Relaxed surfaces of Sr2Sn (Pnma)

Miller indices refer to the conventional cell with roughly a = 8.4 Å, b = 5.4 Å, c = 10.1 Å. A slab's termination, or an adsorbate's site, needn't be the most stable one. Unless it was free, the lattice is the bulk crystal's, which may come from another functional.

A (010) slab (8 Sn and 16 Sr atoms), relaxed in r2SCAN+rVV10:
24
Lattice="8.367 0 0 0 10.0538 0 0 0 23.445" pbc="T T F"
Sr 2.977 1.141 7.309
Sr 7.16 3.886 7.309
Sn 6.239 0.804 7.832
Sn 2.056 4.223 7.832
Sr 3.929 6.956 8.022
Sr 8.113 8.125 8.022
Sr 0.138 1.78 10.231
Sr 4.322 3.247 10.231
Sn 6.319 5.993 10.16
Sn 2.135 9.088 10.16
Sr 1.299 5.818 10.535
Sr 5.483 9.263 10.535
Sr 2.884 0.791 12.91
Sr 7.068 4.236 12.91
Sr 4.045 6.807 13.214
Sr 8.229 8.274 13.214
Sn 6.232 0.966 13.285
Sn 2.048 4.061 13.285
Sr 0.254 1.929 15.422
Sr 4.438 3.098 15.422
Sn 6.311 5.831 15.613
Sn 2.128 9.249 15.613
Sr 1.207 6.168 16.136
Sr 5.39 8.912 16.136

A (010) slab (12 Sn and 24 Sr atoms), relaxed in r2SCAN+rVV10 with the first 12 atoms held:
36
Lattice="8.367 0 0 0 10.0538 0 0 0 28.8083" pbc="T T F"
Sr 2.872 0.75 13.063
Sn 6.265 1.059 13.063
Sn 2.082 3.967 13.063
Sr 7.056 4.277 13.063
Sr 4.013 6.852 13.063
Sr 8.196 8.228 13.063
Sr 0.171 1.826 15.745
Sr 4.354 3.201 15.745
Sr 1.311 5.777 15.745
Sn 6.285 6.086 15.745
Sn 2.102 8.994 15.745
Sr 5.495 9.304 15.745
Sr 2.988 1.158 7.272
Sr 7.172 3.869 7.272
Sn 6.257 0.799 7.757
Sn 2.074 4.228 7.757
Sr 3.939 6.939 8.041
Sr 8.122 8.141 8.041
Sr 0.157 1.804 10.283
Sr 4.341 3.223 10.283
Sn 6.297 6.025 10.254
Sn 2.113 9.056 10.254
Sr 1.253 5.763 10.455
Sr 5.437 9.317 10.455
Sr 2.93 0.736 18.354
Sr 7.114 4.29 18.354
Sr 4.026 6.831 18.525
Sr 8.21 8.25 18.525
Sn 6.254 0.998 18.555
Sn 2.07 4.029 18.555
Sr 0.245 1.912 20.767
Sr 4.428 3.115 20.767
Sn 6.293 5.826 21.051
Sn 2.11 9.255 21.051
Sr 1.195 6.185 21.537
Sr 5.379 8.896 21.537
